Relaxed crystal structures

InAsS4 (I-4), relaxed in HSE06+D3:
{"group": "I-4", "cell": {"a": 5.555, "c": 9.439}, "sites": [["In", "2a", 0, 0, 0], ["As", "2c", 0, 0.5, 0.25], ["S", "8g", 0.207, 0.2453, 0.3733]]}
